Relaxed structures from a DFT study of an O dangling bond (backed by three Hf) near the interface of amorphous HfO2 on monolayer MoS2

They can include metastable forms and reference structures, such as a clean host or a free molecule. Learned potentials proposed many of the starting structures, and made any amorphous part.

A periodic cell (H7Hf46Mo16O96S32, charge +1), relaxed in HSE06+D3(BJ):
197
Lattice="12.6898 0 0 0 10.9897 0 0 0 19.6023" pbc="T T T"
S 1.264 1.471 1.62
S 4.422 1.474 1.62
S 7.595 1.479 1.604
S 10.783 1.481 1.623
S 2.845 4.21 1.637
S 6.012 4.218 1.606
S 9.194 4.207 1.604
S 12.377 4.204 1.617
S 10.788 6.947 1.588
S 1.273 6.955 1.609
S 4.422 6.972 1.625
S 7.596 6.967 1.581
S 2.852 9.722 1.615
S 6.006 9.724 1.618
S 9.183 9.745 1.606
S 12.383 9.723 1.582
Mo 12.365 0.548 3.147
Mo 6.014 0.561 3.147
Mo 9.182 0.569 3.136
Mo 7.602 3.312 3.133
Mo 12.368 6.043 3.135
Mo 6.022 6.056 3.133
Mo 9.181 6.05 3.111
Mo 1.262 8.79 3.134
Mo 7.598 8.796 3.117
Mo 10.792 8.798 3.1
Mo 2.84 0.56 3.163
Mo 1.262 3.291 3.172
Mo 4.437 3.302 3.155
Mo 10.777 3.315 3.152
Mo 2.852 6.046 3.158
Mo 4.431 8.799 3.152
S 10.762 6.966 4.629
S 9.2 9.693 4.613
S 12.362 9.696 4.64
S 1.25 1.457 4.683
S 4.436 1.472 4.686
S 7.601 1.484 4.673
S 10.762 1.471 4.668
S 2.861 4.214 4.689
S 6.032 4.232 4.668
S 9.183 4.239 4.67
S 12.358 4.228 4.682
S 1.262 6.959 4.67
S 4.449 6.965 4.678
S 7.611 6.973 4.655
S 2.843 9.703 4.674
S 6.032 9.712 4.675
H 9.319 10.158 6.751
O 2.478 2.021 7.129
H 11.206 7.443 7.108
O 11.722 10.719 7.231
O 12.045 2.554 7.281
O 12.14 7.574 7.293
H 6.322 5.397 7.448
O 9.081 10.864 7.354
O 6.724 6.281 7.5
O 1.625 4.764 7.561
O 3.618 6.617 7.623
Hf 10.543 1.373 7.682
O 5.383 3.873 7.785
O 4.292 9.819 7.788
O 1.879 9.83 7.888
O 8.987 2.764 8.102
O 5.218 1.089 8.21
O 11.059 5.083 8.221
Hf 3.122 0.553 8.297
Hf 1.021 2.864 8.273
Hf 3.639 4.706 8.275
Hf 12.599 9.393 8.325
Hf 0.143 5.86 8.526
O 7.562 8.967 8.467
Hf 6.733 2.603 8.649
Hf 3.223 8.25 8.585
Hf 5.98 10.217 8.82
O 1.275 7.571 9.018
O 1.055 1.139 9.249
Hf 7.21 7.029 9.225
O 7.506 0.632 9.28
O 9.111 6.427 9.337
O 10.695 8.803 9.347
Hf 9.632 4.37 9.409
Hf 9.102 10.032 9.419
O 10.504 0.637 9.511
O 2.966 3.173 9.525
O 5.285 8.067 9.517
O 7.499 4.4 9.562
O 0.532 4.246 9.796
O 3.736 5.486 10.159
O 3.148 0.172 10.293
O 0.385 9.758 10.291
O 12.238 6.531 10.429
O 5.997 2.529 10.497
O 11.085 3.153 10.48
O 3.05 8.29 10.695
O 8.461 8.5 10.831
O 5.756 10.547 10.751
Hf 10.22 7.295 10.88
Hf 1.141 0.525 11.143
O 8.52 2.604 11.095
O 6.489 6.208 11.057
Hf 0.849 8.007 11.116
Hf 4.618 6.978 11.229
Hf 10.281 1.571 11.333
O 10.264 5.303 11.282
O 8.871 10.893 11.332
Hf 7.087 1.031 11.425
Hf 3.001 3.928 11.444
Hf 6.891 4.138 11.547
Hf 12.194 4.63 11.559
Hf 4.019 10.182 11.831
O 1.524 5.285 11.938
O 1.807 2.27 12.061
O 11.621 8.253 12.08
O 12.044 0.77 12.204
O 4.93 4.174 12.293
O 2.029 10.196 12.417
O 5.192 8.571 12.465
Hf 8.281 9.266 12.741
O 4.534 0.616 13.024
O 9.283 7.362 12.979
O 1.523 7.827 12.957
O 6.861 2.391 13.077
O 8.217 4.657 13.065
O 3.772 6.48 13.073
O 7.111 10.818 13.161
O 9.812 1.664 13.325
O 12.305 3.551 13.317
O 9.952 9.797 13.546
O 12.206 6.127 13.622
O 2.822 3.961 13.665
Hf 1.798 6.019 13.918
Hf 11.075 7.916 14.014
Hf 11.188 0.326 14.129
Hf 1.327 2.562 14.096
O 6.052 5.918 14.194
Hf 8.555 2.992 14.295
Hf 4.998 7.674 14.282
Hf 1.615 9.406 14.322
Hf 5.909 0.885 14.407
Hf 4.674 4.421 14.416
Hf 8.084 6.271 14.407
O 7.186 8.287 14.377
O 12.279 9.559 14.492
O 1.718 0.498 14.626
O 3.577 9.075 14.783
Hf 11.594 4.757 15.137
O 10.03 6.174 15.135
O 4.827 2.48 15.154
O 12.467 1.724 15.329
O 0.96 4.51 15.271
O 1.384 7.493 15.305
O 3.476 5.802 15.428
O 10.212 3.254 15.456
O 7.861 4.536 15.545
O 7.554 1.74 15.551
O 5.706 10.315 15.663
O 10.208 0.509 15.824
O 10.052 8.688 15.906
O 2.294 2.545 16.075
O 5.231 7.775 16.321
O 12.045 6.465 16.417
Hf 7.018 8.905 16.501
O 5.33 4.499 16.613
O 7.89 6.989 16.552
O 1.685 9.635 16.587
Hf 1.312 0.681 16.671
Hf 3.885 9.472 16.8
Hf 11.259 2.051 17.015
Hf 4.265 2.395 17.1
O 11.877 4.03 17.134
Hf 10.268 7.093 17.116
Hf 1.26 3.932 17.244
Hf 0.904 7.665 17.195
O 3.356 0.491 17.294
Hf 7.24 5.057 17.348
O 8.119 10.395 17.259
O 12.12 0.095 17.407
Hf 3.843 5.933 17.406
Hf 10.335 10.139 17.361
Hf 7.784 1.486 17.503
O 1.696 5.855 17.829
O 3.085 7.871 17.781
O 5.836 1.507 17.945
O 11.798 8.399 17.934
O 0.596 2.172 17.995
O 3.289 3.933 18.041
O 7.817 3.385 18.141
O 5.627 9.41 18.124
O 9.779 1.251 18.203
O 9.252 5.599 18.209
H 5.821 10.3 18.447
H 9.654 4.769 18.473
O 5.682 6.111 18.545
O 9.359 8.506 18.509
H 5.839 7.003 18.865
H 9.842 8.303 19.313

A periodic cell (H15Hf92Mo32O192S64, net moment 1 μB), relaxed in HSE06+D3(BJ):
395
Lattice="12.6898 10.9897 0 -12.6898 10.9897 0 0 0 19.6023" pbc="T T T"
S -5.043 6.974 1.536
S -1.856 6.959 1.532
S 7.635 6.966 1.523
S -9.778 9.736 1.539
S -0.263 9.731 1.532
S 9.236 9.746 1.537
S -5.045 12.468 1.549
S 7.639 12.469 1.538
S -3.443 15.196 1.546
S -0.269 15.197 1.544
S 6.059 15.207 1.548
S -1.858 17.942 1.506
S 1.321 17.954 1.525
S -0.256 20.723 1.505
S 1.314 1.479 1.56
S -3.438 4.211 1.557
S -0.267 4.213 1.56
S 2.888 4.219 1.583
S 1.314 6.967 1.55
S 4.457 6.983 1.574
S -6.627 9.736 1.569
S -3.446 9.745 1.556
S 2.898 9.73 1.551
S 6.049 9.731 1.559
S -8.219 12.473 1.564
S -1.858 12.475 1.574
S 1.305 12.46 1.561
S 4.464 12.468 1.557
S 10.836 12.48 1.566
S -6.636 15.207 1.553
S 2.89 15.204 1.567
S 4.469 17.976 1.564
Mo -1.846 19.786 3.027
Mo -0.272 0.548 3.084
Mo -1.857 3.315 3.107
Mo 1.306 3.301 3.115
Mo -6.625 6.058 3.078
Mo -3.456 6.057 3.07
Mo -0.272 6.053 3.084
Mo 2.891 6.056 3.105
Mo 6.062 6.058 3.08
Mo -8.209 8.811 3.094
Mo -5.043 8.802 3.077
Mo -1.847 8.799 3.058
Mo 1.311 8.802 3.079
Mo 4.476 8.811 3.099
Mo 7.642 8.797 3.058
Mo -0.279 11.544 3.099
Mo -9.8 11.553 3.101
Mo -6.628 11.558 3.1
Mo -3.458 11.565 3.094
Mo 2.886 11.553 3.103
Mo 6.059 11.555 3.09
Mo 9.228 11.559 3.075
Mo -8.21 14.298 3.106
Mo -5.039 14.304 3.08
Mo -1.861 14.31 3.099
Mo 1.306 14.292 3.102
Mo 4.48 14.296 3.095
Mo 7.649 14.299 3.078
Mo -3.458 17.044 3.051
Mo -0.27 17.043 3.059
Mo 2.895 17.044 3.085
Mo 1.318 19.789 3.052
S 1.291 1.454 4.633
S -3.46 4.235 4.623
S -0.275 4.239 4.64
S -5.038 6.975 4.611
S -1.876 6.971 4.594
S 1.308 6.975 4.629
S 4.489 6.974 4.632
S 7.658 6.976 4.599
S -9.807 9.708 4.621
S -6.618 9.719 4.636
S -3.44 9.697 4.581
S -0.27 9.699 4.607
S 2.887 9.715 4.632
S 6.078 9.717 4.627
S 9.251 9.686 4.55
S 10.81 12.45 4.624
S -8.213 12.466 4.643
S -5.046 12.483 4.631
S -1.88 12.475 4.641
S 1.289 12.456 4.631
S 4.478 12.467 4.636
S 7.644 12.471 4.621
S -6.615 15.225 4.623
S -3.457 15.236 4.619
S -0.275 15.237 4.624
S 2.903 15.217 4.634
S 6.072 15.221 4.617
S -1.873 17.964 4.568
S 1.31 17.965 4.604
S 4.485 17.962 4.622
S -0.267 20.673 4.574
S 2.903 4.225 4.651
H 9.052 10.12 6.654
H -3.543 10.231 6.691
H -1.397 7.488 6.927
H -1.371 18.438 6.879
H -3.659 3.395 7.116
O 11.891 10.679 7.248
O 2.465 13.014 7.203
O -10.187 13.066 7.234
O -0.639 2.583 7.34
O -0.54 7.599 7.349
O 9.152 10.781 7.343
O -0.902 10.855 7.329
O -0.533 18.512 7.343
O -3.601 10.898 7.38
H -6.383 16.417 7.439
Hf 10.712 12.2 7.543
O -0.756 13.79 7.504
H 6.322 16.413 7.461
O 1.593 4.784 7.628
O -5.974 6.301 7.572
O 6.735 6.291 7.554
O 1.636 15.785 7.6
O 3.63 6.596 7.658
Hf -2.157 12.417 7.665
O 3.646 17.636 7.666
O -8.38 9.844 7.82
O 4.282 9.787 7.812
O -7.324 14.879 7.827
O 5.33 14.862 7.804
O 1.867 9.803 7.92
O 8.974 13.795 7.881
O -10.783 9.809 7.969
O 5.161 12.059 8.236
O -3.77 13.792 8.177
O -1.741 16.035 8.218
Hf 1.027 2.883 8.339
Hf 3.615 4.703 8.299
O -1.688 5.061 8.311
Hf -0.107 9.428 8.344
Hf 3.08 11.499 8.295
Hf -9.574 11.557 8.329
O -7.482 12.109 8.268
Hf 1.047 13.862 8.333
Hf 3.627 15.743 8.3
Hf -0.037 20.31 8.383
O -5.131 9.012 8.485
O 7.567 8.95 8.474
Hf 0.2 16.867 8.536
Hf 0.103 5.87 8.557
Hf 3.216 8.221 8.601
Hf -9.423 8.274 8.626
Hf -6.004 13.609 8.669
Hf 6.585 13.553 8.654
Hf 5.972 10.183 8.817
Hf -6.711 10.252 8.86
O 1.303 18.512 9.04
O 1.282 7.543 9.065
O 7.486 11.637 9.231
O 1.048 1.133 9.295
Hf 7.234 7 9.269
Hf -5.488 7.095 9.256
O -5.194 11.654 9.315
O 1.035 12.135 9.286
O -3.499 17.345 9.322
O -3.605 6.441 9.431
O -2.003 8.855 9.39
Hf 9.104 10.03 9.38
Hf -3.592 10.088 9.424
O 10.456 11.691 9.431
O -1.975 19.821 9.376
O 5.312 8.053 9.539
O -2.234 11.704 9.509
O 2.944 3.199 9.602
Hf -3.063 4.425 9.574
O -7.396 8.121 9.57
O 2.911 14.238 9.579
Hf -3.204 15.253 9.595
O 7.507 15.323 9.555
O -5.256 15.462 9.634
O 0.485 15.285 9.807
O 0.512 4.275 9.857
O 3.749 5.501 10.193
O 3.743 16.515 10.191
O 0.396 9.77 10.312
O -9.524 11.172 10.33
O 3.144 11.187 10.305
O 0.434 20.701 10.34
O -0.484 17.533 10.404
O -0.479 6.568 10.457
O -6.693 13.543 10.537
O 5.941 13.503 10.513
O -1.61 3.19 10.58
O -1.592 14.163 10.558
O 3.063 8.312 10.715
O 5.768 10.543 10.745
O 3.048 19.277 10.735
O 8.466 8.469 10.816
O -6.916 10.583 10.801
Hf -2.471 7.361 10.924
O -4.242 8.556 10.856
Hf -2.459 18.294 10.903
O 8.53 13.58 11.038
O -6.205 6.206 11.05
O 6.499 6.245 11.134
Hf 0.854 8.018 11.136
O -4.126 13.688 11.069
Hf -11.525 11.514 11.181
Hf 1.157 11.531 11.175
Hf 0.865 18.944 11.169
O -2.425 5.353 11.347
Hf -8.066 6.998 11.282
Hf 4.619 6.997 11.261
O 8.864 10.88 11.292
Hf 10.293 12.542 11.309
O -3.817 10.942 11.353
Hf 7.093 12.018 11.414
Hf -5.597 12.052 11.45
Hf -2.383 12.561 11.369
O -2.431 16.314 11.371
Hf 2.986 3.961 11.485
Hf 2.988 14.974 11.48
Hf 6.862 15.12 11.542
Hf -0.487 4.676 11.623
Hf -5.853 15.155 11.624
Hf -0.513 15.651 11.605
Hf 4.024 10.198 11.834
Hf -8.656 10.209 11.88
O 1.507 16.36 11.941
O 1.524 5.334 11.97
O 1.809 2.277 12.106
O -1.058 8.287 12.117
O 1.8 13.295 12.084
O -1.054 19.222 12.098
O -0.648 0.757 12.182
O -0.637 11.768 12.223
O -7.784 15.181 12.343
O 4.917 15.186 12.307
O 2.044 10.215 12.442
O -7.483 8.599 12.498
O 5.197 8.605 12.481
O -10.629 10.227 12.477
Hf 8.279 9.268 12.734
Hf -4.416 9.3 12.775
O -4.49 4.662 13.025
O -3.405 7.394 12.983
O 1.518 7.855 12.986
O 4.549 11.618 13.02
O 6.872 13.387 13.038
O -3.405 18.371 12.991
O 1.523 18.853 13.01
O 3.771 6.521 13.107
O -8.14 11.627 13.07
O -5.812 13.41 13.081
O -4.48 15.666 13.08
O 3.767 17.505 13.104
O 7.13 10.837 13.154
O -5.564 10.863 13.197
O -2.877 12.674 13.341
O 9.812 12.659 13.292
O -0.38 14.569 13.346
O -0.375 3.57 13.354
O -2.726 9.824 13.541
O 9.958 9.814 13.512
O -0.494 6.141 13.62
O 2.807 3.998 13.705
O 2.799 15.002 13.683
O -0.478 17.14 13.656
Hf 1.803 6.055 13.957
Hf -1.623 7.935 14.047
Hf 1.792 17.046 13.966
Hf -1.63 18.925 14.042
Hf 1.329 2.586 14.137
Hf 11.19 11.334 14.122
Hf 1.32 13.578 14.126
O -6.651 5.945 14.181
O 6.037 5.943 14.209
Hf -1.492 11.332 14.154
Hf -7.669 7.718 14.331
Hf 5.019 7.724 14.309
Hf 1.61 9.428 14.349
Hf -4.136 14.008 14.322
Hf 8.552 13.993 14.272
Hf -4.62 6.28 14.389
O -5.501 8.306 14.388
O 7.189 8.307 14.376
Hf 5.917 11.876 14.418
Hf 4.662 15.446 14.441
Hf -4.618 17.281 14.421
Hf 1.615 20.427 14.375
Hf 4.657 4.457 14.475
O -0.422 9.571 14.539
Hf -6.771 11.882 14.468
O -0.419 20.568 14.501
O 1.695 11.509 14.636
O -10.976 11.511 14.666
O -9.116 9.092 14.828
O 3.563 9.093 14.81
Hf -1.106 4.775 15.145
O -2.677 6.173 15.121
O 4.811 13.479 15.131
O -2.664 17.174 15.143
O -7.88 13.485 15.173
Hf -1.101 15.771 15.176
O -0.233 1.745 15.332
O 0.949 4.551 15.303
O 1.367 7.523 15.339
O -0.234 12.743 15.343
O 0.956 15.532 15.305
O -2.485 3.266 15.434
O 3.468 16.836 15.447
O 1.366 18.51 15.355
O -4.86 4.525 15.5
O 3.452 5.838 15.46
O 7.543 12.76 15.527
O -2.48 14.267 15.476
O -4.855 15.534 15.547
O 5.713 10.307 15.647
O -5.15 12.78 15.574
O -6.969 10.307 15.688
O -2.487 11.517 15.824
O 10.206 11.512 15.801
O -2.735 8.705 15.884
O 10.008 8.701 15.878
O 2.269 2.576 16.106
O 2.274 13.558 16.084
O 5.236 7.808 16.339
O -0.686 6.537 16.39
O -7.432 7.801 16.352
O -0.664 17.487 16.448
O -4.825 6.932 16.473
O 7.86 6.965 16.497
Hf -5.607 8.896 16.581
Hf 7.051 8.911 16.554
O -11.024 9.661 16.626
O 1.656 9.659 16.611
O -7.393 15.508 16.616
O 5.304 15.497 16.582
Hf -11.395 11.696 16.706
Hf 1.291 11.691 16.69
Hf -8.78 9.5 16.839
Hf 3.89 9.494 16.822
Hf -1.449 2.078 17.015
Hf -1.443 13.063 17.041
O -0.846 4.074 17.132
Hf -2.492 7.106 17.102
Hf -8.451 13.428 17.121
Hf 4.248 13.413 17.085
Hf -2.462 18.106 17.122
Hf 0.839 7.715 17.215
O -4.6 10.515 17.187
O 8.096 10.493 17.165
O -0.822 15.046 17.156
Hf 0.866 18.694 17.236
Hf 1.229 3.974 17.274
Hf -5.469 5.06 17.318
Hf 10.296 10.177 17.347
O -9.341 11.507 17.306
O 3.346 11.502 17.28
Hf 1.249 14.948 17.276
Hf 3.806 5.978 17.439
Hf -2.413 10.175 17.359
O -0.6 11.102 17.406
O 12.095 11.109 17.4
Hf -5.474 16.075 17.353
Hf 3.824 16.957 17.429
Hf -4.933 12.54 17.54
Hf 7.765 12.52 17.493
O 1.636 5.912 17.83
O 3.062 7.904 17.785
O 1.674 16.883 17.835
O 3.081 18.887 17.786
O -1.044 8.443 17.922
O 5.819 12.539 17.91
O -6.881 12.558 17.947
O -0.997 19.44 17.922
O 0.55 2.207 17.994
O 3.248 3.99 18.042
O 0.577 13.178 17.998
O 3.273 14.957 18.023
O -7.027 9.409 18.146
O 5.642 9.443 18.121
O 7.838 14.407 18.116
O -3.505 5.648 18.215
O -2.928 12.262 18.197
O 9.762 12.251 18.172
O -4.868 14.43 18.158
O -3.495 16.649 18.219
O -3.673 8.503 18.273
O 9.097 8.523 18.302
O -7.009 6.071 18.512
O 5.663 6.108 18.521
H -6.834 10.263 18.547
H 5.824 10.313 18.494
H -3.132 4.864 18.625
H -3.127 15.863 18.629
H -6.849 6.858 19.038
H 5.818 6.903 19.037
H -3.786 8.344 19.211
H 9.03 8.379 19.246

A periodic cell (H15Hf92Mo32O192S64, charge -1), relaxed in HSE06+D3(BJ):
395
Lattice="12.6898 10.9897 0 -12.6898 10.9897 0 0 0 19.6023" pbc="T T T"
S -5.054 6.936 1.537
S -1.865 6.922 1.529
S 1.307 6.929 1.547
S 7.629 6.93 1.527
S -9.788 9.696 1.547
S -0.271 9.694 1.53
S 9.23 9.706 1.545
S -5.056 12.431 1.546
S 7.631 12.431 1.54
S -3.45 15.16 1.546
S -1.864 17.906 1.514
S 1.312 17.916 1.535
S -0.264 20.682 1.514
S 1.305 1.439 1.563
S -3.447 4.174 1.555
S -0.274 4.175 1.558
S 2.879 4.179 1.581
S 4.45 6.945 1.572
S -6.638 9.695 1.572
S -3.456 9.706 1.558
S 2.891 9.694 1.551
S 6.042 9.692 1.563
S -8.229 12.433 1.565
S -1.866 12.437 1.572
S 1.297 12.425 1.564
S 4.455 12.431 1.56
S 10.827 12.439 1.569
S -6.644 15.17 1.551
S -0.276 15.161 1.551
S 2.88 15.166 1.574
S 6.048 15.171 1.55
S 4.458 17.938 1.571
Mo -1.853 19.747 3.037
Mo -0.28 0.51 3.089
Mo -1.865 3.278 3.105
Mo 1.298 3.263 3.115
Mo -6.633 6.02 3.082
Mo -3.465 6.019 3.068
Mo -0.28 6.015 3.08
Mo 2.883 6.017 3.103
Mo 6.054 6.02 3.08
Mo -8.217 8.773 3.101
Mo -5.051 8.764 3.079
Mo -1.855 8.761 3.057
Mo 1.303 8.764 3.075
Mo 4.468 8.772 3.099
Mo 7.634 8.76 3.064
Mo -9.809 11.514 3.106
Mo -6.637 11.52 3.1
Mo -3.468 11.526 3.09
Mo -0.287 11.505 3.099
Mo 2.877 11.515 3.105
Mo 6.05 11.517 3.093
Mo 9.22 11.522 3.08
Mo -8.218 14.26 3.105
Mo -5.047 14.267 3.078
Mo -1.87 14.271 3.101
Mo 1.297 14.253 3.11
Mo 4.471 14.259 3.1
Mo 7.641 14.262 3.078
Mo -3.465 17.007 3.055
Mo -0.279 17.004 3.068
Mo 2.886 17.006 3.094
Mo 1.308 19.75 3.062
S 1.283 1.419 4.636
S -3.468 4.199 4.621
S -0.284 4.204 4.638
S 2.895 4.188 4.649
S -5.044 6.937 4.612
S -1.883 6.934 4.591
S 1.3 6.937 4.627
S 4.479 6.935 4.631
S 7.649 6.936 4.603
S 9.242 9.65 4.559
S -9.814 9.671 4.629
S -6.624 9.682 4.639
S -3.446 9.66 4.58
S -0.277 9.66 4.605
S 2.877 9.675 4.632
S 6.067 9.679 4.631
S -8.22 12.429 4.644
S -5.053 12.446 4.629
S -1.892 12.432 4.635
S 1.28 12.415 4.636
S 4.469 12.429 4.64
S 7.635 12.436 4.623
S 10.802 12.417 4.625
S -6.622 15.187 4.622
S -3.466 15.197 4.62
S -0.286 15.197 4.631
S 2.894 15.178 4.642
S 6.065 15.183 4.62
S -1.882 17.923 4.578
S 1.301 17.925 4.614
S 4.478 17.923 4.628
S -0.276 20.638 4.583
H 9.055 10.13 6.66
H -3.521 10.175 6.711
H -1.406 7.448 6.935
H -1.376 18.46 6.938
H -3.654 3.412 7.127
O 11.899 10.688 7.244
O 2.469 13.023 7.194
O -10.183 13.055 7.221
O -0.628 2.59 7.325
O -0.543 7.559 7.342
O -0.97 10.735 7.301
O 9.155 10.799 7.341
O -0.663 13.559 7.343
O -0.503 18.554 7.326
O -3.631 10.862 7.372
H -6.385 16.411 7.445
O 6.707 6.3 7.54
Hf 10.726 12.202 7.545
H 6.301 16.419 7.455
O 1.607 4.782 7.624
O -5.968 6.297 7.554
Hf -2.165 12.368 7.644
O 1.605 15.763 7.587
O 3.62 17.637 7.647
O 3.631 6.608 7.664
O -8.377 9.833 7.825
O 4.276 9.806 7.812
O -7.308 14.876 7.826
O 5.319 14.882 7.792
O 1.859 9.803 7.919
O 8.973 13.809 7.889
O -10.772 9.83 7.968
O -3.723 13.78 8.132
O 5.154 12.08 8.24
Hf 1.039 2.878 8.329
Hf 3.631 4.706 8.295
O -1.683 5.047 8.331
Hf -0.114 9.386 8.342
Hf 3.063 11.514 8.301
Hf -9.548 11.561 8.328
O -7.468 12.101 8.254
Hf 1.016 13.857 8.295
Hf 3.59 15.739 8.28
O -1.634 16.062 8.254
Hf -0.017 20.319 8.393
O -5.128 8.988 8.494
O 7.551 8.986 8.471
Hf 0.127 16.849 8.535
Hf 0.11 5.855 8.565
Hf 3.214 8.236 8.605
Hf -9.439 8.265 8.63
Hf -5.953 13.621 8.666
Hf 6.568 13.576 8.651
Hf -6.7 10.25 8.846
Hf 5.958 10.212 8.83
O 1.278 7.541 9.063
O 1.291 18.552 9.054
Hf 7.208 7.036 9.247
O 7.482 11.66 9.234
O 1.04 1.143 9.299
Hf -5.496 7.074 9.254
O -5.183 11.649 9.309
O 1.061 12.133 9.278
O -3.606 6.427 9.441
O -2.004 8.823 9.4
Hf 9.101 10.049 9.384
Hf -3.589 10.068 9.431
O 10.46 11.704 9.434
Hf -3.069 15.365 9.429
O -3.572 17.437 9.351
O -1.979 19.84 9.377
O 5.29 8.091 9.549
O -2.223 11.676 9.505
O 2.964 3.194 9.591
Hf -3.069 4.415 9.588
O -7.402 8.088 9.565
O 2.96 14.218 9.568
O 7.491 15.344 9.555
O -5.198 15.427 9.589
O 0.549 15.254 9.847
O 0.533 4.266 9.859
O 3.745 5.505 10.187
O 3.696 16.543 10.171
O 0.392 9.766 10.312
O -9.527 11.185 10.33
O 3.149 11.175 10.309
O -0.479 17.538 10.425
O 0.431 20.717 10.355
O -0.47 6.557 10.465
O -6.691 13.545 10.521
O 5.944 13.518 10.515
O -1.606 14.174 10.512
O -1.592 3.191 10.578
O 3.052 8.304 10.723
O 8.456 8.522 10.831
O -6.92 10.567 10.782
O 5.769 10.571 10.761
O 3.056 19.296 10.75
Hf -2.471 7.348 10.93
O -4.24 8.539 10.863
Hf -2.476 18.311 10.891
O 8.545 13.613 11.032
O -6.21 6.208 11.061
O 6.494 6.234 11.091
Hf 0.856 8.019 11.139
O -4.168 13.625 11.112
Hf -11.52 11.521 11.181
Hf 1.148 11.53 11.166
Hf 0.865 18.948 11.166
Hf 4.62 6.994 11.259
O 8.872 10.914 11.295
Hf -2.412 12.582 11.337
Hf 10.302 12.553 11.313
O -2.436 16.322 11.313
Hf 4.613 17.976 11.282
O -2.418 5.343 11.36
O -3.821 10.925 11.352
Hf 7.104 12.041 11.409
Hf 2.948 14.986 11.443
Hf 3.007 3.957 11.477
Hf -5.606 12.05 11.453
Hf 6.849 15.137 11.544
Hf -0.473 4.671 11.621
Hf -5.802 15.151 11.569
Hf -0.514 15.651 11.575
Hf 4.022 10.197 11.838
Hf -8.657 10.201 11.865
O 1.537 5.327 11.975
O 1.495 16.393 11.952
O 1.816 2.285 12.107
O -1.056 8.282 12.118
O 1.79 13.296 12.077
O -1.058 19.239 12.1
O -0.643 0.771 12.192
O -0.645 11.78 12.205
O -7.76 15.194 12.322
O 4.892 15.215 12.282
O 2.037 10.215 12.439
O -7.48 8.596 12.493
O 5.208 8.603 12.476
O -10.622 10.244 12.485
Hf 8.277 9.289 12.74
Hf -4.408 9.302 12.771
O -4.497 4.675 13.03
O -3.402 7.394 12.993
O 1.522 7.855 12.988
O 4.527 11.607 13.045
O 6.865 13.405 13.034
O -3.408 18.382 12.983
O 1.523 18.869 13.016
O 3.778 6.526 13.103
O -8.128 11.622 13.053
O -5.83 13.41 13.095
O -4.468 15.668 13.067
O 3.766 17.515 13.122
O -5.56 10.859 13.2
O 7.128 10.86 13.153
O -2.865 12.678 13.333
O 9.813 12.676 13.294
O -0.385 14.588 13.337
O -0.368 3.572 13.359
O -2.719 9.822 13.541
O 9.959 9.834 13.513
O -0.485 6.143 13.623
O 2.827 3.996 13.702
O 2.786 15.011 13.669
O -0.481 17.163 13.676
Hf 1.817 6.056 13.955
Hf -1.615 7.937 14.048
Hf 1.78 17.055 13.965
Hf -1.627 18.939 14.028
Hf 1.339 2.591 14.136
Hf -1.487 11.338 14.13
Hf 11.193 11.347 14.123
Hf 1.314 13.589 14.112
O -6.654 5.952 14.186
O 6.047 5.954 14.201
Hf -7.667 7.73 14.327
Hf 5.027 7.728 14.306
Hf 1.615 9.433 14.345
Hf -4.136 14.003 14.3
Hf 8.551 14.008 14.271
Hf 4.679 4.452 14.45
Hf -4.619 6.288 14.395
O -5.5 8.311 14.393
O 7.195 8.318 14.378
Hf 5.91 11.886 14.416
Hf 4.645 15.463 14.422
Hf -4.612 17.282 14.407
Hf 1.613 20.436 14.375
O -0.414 9.574 14.533
Hf -6.771 11.886 14.459
O -0.421 20.582 14.509
O 1.697 11.515 14.63
O -10.97 11.52 14.672
O -9.121 9.094 14.834
O 3.572 9.1 14.805
Hf -1.098 4.779 15.142
O -2.672 6.173 15.127
O 4.811 13.5 15.119
O -2.664 17.187 15.142
O -7.881 13.484 15.168
Hf -1.106 15.778 15.174
O -0.227 1.754 15.337
O 0.962 4.554 15.301
O 1.384 7.525 15.338
O -0.232 12.749 15.331
O 0.948 15.538 15.303
O -2.483 3.276 15.436
O 3.474 5.839 15.45
O 1.355 18.521 15.363
O -4.854 4.536 15.508
O 7.542 12.776 15.524
O -2.482 14.271 15.468
O -4.85 15.533 15.532
O 3.45 16.826 15.455
O -5.144 12.777 15.568
O -6.973 10.305 15.682
O 5.722 10.32 15.652
O -2.477 11.516 15.811
O 10.208 11.526 15.803
O -2.716 8.703 15.882
O 9.99 8.716 15.877
O 2.276 2.581 16.11
O 2.277 13.569 16.075
O 5.251 7.818 16.335
O -0.673 6.541 16.386
O -7.441 7.801 16.356
O -4.825 6.946 16.482
O 7.864 6.961 16.489
O -0.672 17.484 16.473
Hf -5.618 8.905 16.574
Hf 7.07 8.915 16.551
O -11.028 9.669 16.634
O 1.668 9.666 16.608
O -7.381 15.504 16.61
O 5.303 15.506 16.583
Hf -11.394 11.704 16.71
Hf 1.299 11.699 16.679
Hf -8.787 9.503 16.842
Hf 3.904 9.505 16.815
Hf -1.447 2.089 17.017
Hf -1.44 13.064 17.026
O -0.837 4.082 17.132
Hf -2.477 7.109 17.105
Hf -8.444 13.433 17.116
Hf 4.25 13.433 17.075
Hf -2.473 18.115 17.116
Hf 0.856 7.72 17.211
O -4.595 10.509 17.182
O 8.097 10.513 17.165
O -0.825 15.044 17.153
Hf 0.857 18.699 17.239
Hf 1.238 3.979 17.273
Hf -5.473 5.073 17.32
Hf -2.4 10.177 17.346
Hf 10.291 10.187 17.343
O -9.34 11.513 17.309
O 3.355 11.513 17.269
Hf 1.247 14.955 17.27
Hf -5.467 16.071 17.339
Hf 3.82 5.981 17.428
O -0.59 11.105 17.398
O 12.092 11.122 17.407
Hf 3.82 16.963 17.429
Hf -4.925 12.537 17.529
Hf 7.763 12.538 17.489
O 1.651 5.917 17.826
O 3.078 7.909 17.777
O 1.669 16.889 17.838
O 3.074 18.893 17.793
O -1.02 8.445 17.919
O -6.874 12.555 17.942
O 5.818 12.556 17.904
O -1.017 19.458 17.919
O 0.557 2.216 18
O 3.26 3.996 18.039
O 0.583 13.182 17.99
O 3.271 14.965 18.024
O -7.033 9.428 18.145
O 5.656 9.443 18.121
O -4.859 14.428 18.149
O 7.831 14.422 18.126
O -3.498 5.653 18.214
O -2.922 12.259 18.188
O 9.76 12.272 18.173
O -3.493 16.652 18.219
O -3.635 8.51 18.282
O 9.063 8.528 18.286
O -7.012 6.079 18.517
O 5.675 6.111 18.513
H -6.844 10.294 18.523
H 5.842 10.312 18.496
H -3.131 4.861 18.612
H -3.118 15.865 18.619
H -6.854 6.871 19.037
H 5.831 6.917 19.01
H -3.721 8.366 19.225
H 8.973 8.398 19.23
